Relaxed structures from a DFT study of a vacancy of O next to a vacancy of O in Cu2O (Pn-3m)

They can include metastable forms, forms that only their symmetry keeps from distorting, and reference structures, such as a clean host or a free molecule. Many lattices were held, and may come from another functional. Learned potentials proposed many of the starting structures, and made any amorphous part.

A supercell with the defect (80 Cu and 38 O atoms), relaxed in r2SCAN:
118
Lattice="-8.494 4.247 8.494 8.494 -8.494 4.247 8.494 4.247 8.494" pbc="T T T"
Cu 2.046 -0.026 2.045
O 3.147 -1.03 3.156
Cu 6.48 -6.417 4.141
Cu 0.026 -0.014 4.248
Cu 4.243 0.028 4.207
Cu 4.242 -4.231 4.263
Cu 2.116 -2.109 4.256
Cu 2.156 2.108 4.263
O 1.123 1.008 5.342
O -3.223 1.091 5.317
O 5.338 1.089 5.251
O 5.254 -3.129 5.36
Cu 8.459 -6.431 6.293
Cu -4.325 2.192 6.335
Cu 6.354 -4.227 6.376
Cu -2.169 -0.001 6.383
Cu 6.391 0.057 6.364
Cu 0.026 2.096 6.372
Cu 4.311 2.143 6.37
Cu 4.152 -2.142 6.496
Cu 2.111 -0.09 6.482
O -5.438 3.33 7.291
O 7.452 -5.323 7.396
O 7.435 -1.03 7.434
O -1.06 3.172 7.424
O 3.217 3.18 7.44
O -1.128 -1.093 7.457
O 3.059 -1.178 7.653
Cu 6.579 2.347 8.262
Cu 6.368 -6.366 8.485
Cu 4.173 -4.249 8.519
Cu 8.504 -4.247 8.479
Cu 6.347 -2.091 8.493
Cu 10.622 -2.105 8.49
Cu -0.011 -0.063 8.517
Cu 4.248 0.001 8.49
Cu 8.506 0.06 8.475
Cu -2.127 2.107 8.504
Cu 2.149 2.092 8.494
Cu -0.009 4.249 8.508
Cu 1.915 -2.348 8.726
O 5.434 1.178 9.334
O 5.281 -3.18 9.547
O 9.622 1.093 9.531
O 9.554 -3.171 9.567
O -3.171 1.031 9.595
O 1.061 1.031 9.554
Cu 1.872 -4.085 10.457
Cu 0.166 -2.385 10.454
Cu 6.385 0.088 10.502
Cu 4.341 2.135 10.496
Cu 6.405 4.253 10.549
Cu 6.354 -4.252 10.612
Cu 10.638 -4.244 10.62
Cu 4.184 -2.143 10.614
Cu 8.464 -2.097 10.617
Cu -2.056 -0.077 10.587
Cu 2.103 -0.06 10.621
Cu 10.666 0 10.6
Cu -4.251 2.124 10.631
Cu 0.012 2.113 10.637
Cu 8.498 2.15 10.553
Cu -2.121 4.235 10.618
Cu 2.138 4.223 10.615
Cu 12.816 -2.192 10.65
O -0.907 -1.187 11.528
O 7.369 -1.008 11.646
O 3.24 3.126 11.63
O 3.156 -1.092 11.734
O 11.717 -1.09 11.67
O -1.037 3.2 11.711
O 7.434 3.188 11.657
Cu 4.171 -4.215 12.677
Cu 12.817 -4.244 12.715
Cu 2.021 -2.219 12.68
Cu 6.341 -2.112 12.727
Cu 0.034 -0.069 12.671
Cu 8.467 0.014 12.739
Cu 2.138 2.095 12.711
Cu 6.374 2.107 12.728
Cu 4.252 4.231 12.725
Cu 10.622 -2.125 12.754
Cu 4.25 -0.03 12.778
Cu -2.143 2.153 12.772
Cu -0.033 4.314 12.811
Cu 2.019 6.417 12.844
O 0.912 -3.323 13.667
O 5.288 -3.217 13.783
O 9.538 -3.171 13.84
O 13.848 -3.119 13.764
O 1.035 1.044 13.774
O 5.344 1.029 13.831
O 9.552 1.059 13.824
O 0.91 5.434 13.951
Cu -0.011 2.132 14.848
Cu 4.247 -2.124 14.861
Cu 8.528 -2.065 14.943
Cu 12.741 -2.122 14.861
Cu 2.118 0.005 14.864
Cu 6.444 0.026 14.944
Cu 10.581 -0.006 14.934
Cu 4.249 2.122 14.852
Cu 8.492 2.1 14.929
Cu 2.058 4.323 14.892
Cu -0.164 6.629 15.027
O 3.208 -1.035 15.945
O 3.17 3.215 15.888
O 11.636 -1.127 15.962
O 7.581 -0.925 16.059
Cu -0.171 8.327 16.737
Cu 2.068 6.471 16.89
Cu 6.473 -2.031 17.046
Cu 4.248 4.248 16.986
Cu 4.319 -0.031 17.051
Cu 6.424 2.023 17.084
Cu 8.665 0.166 17.236
O 5.436 0.917 18.19
Cu 6.623 -0.162 19.271
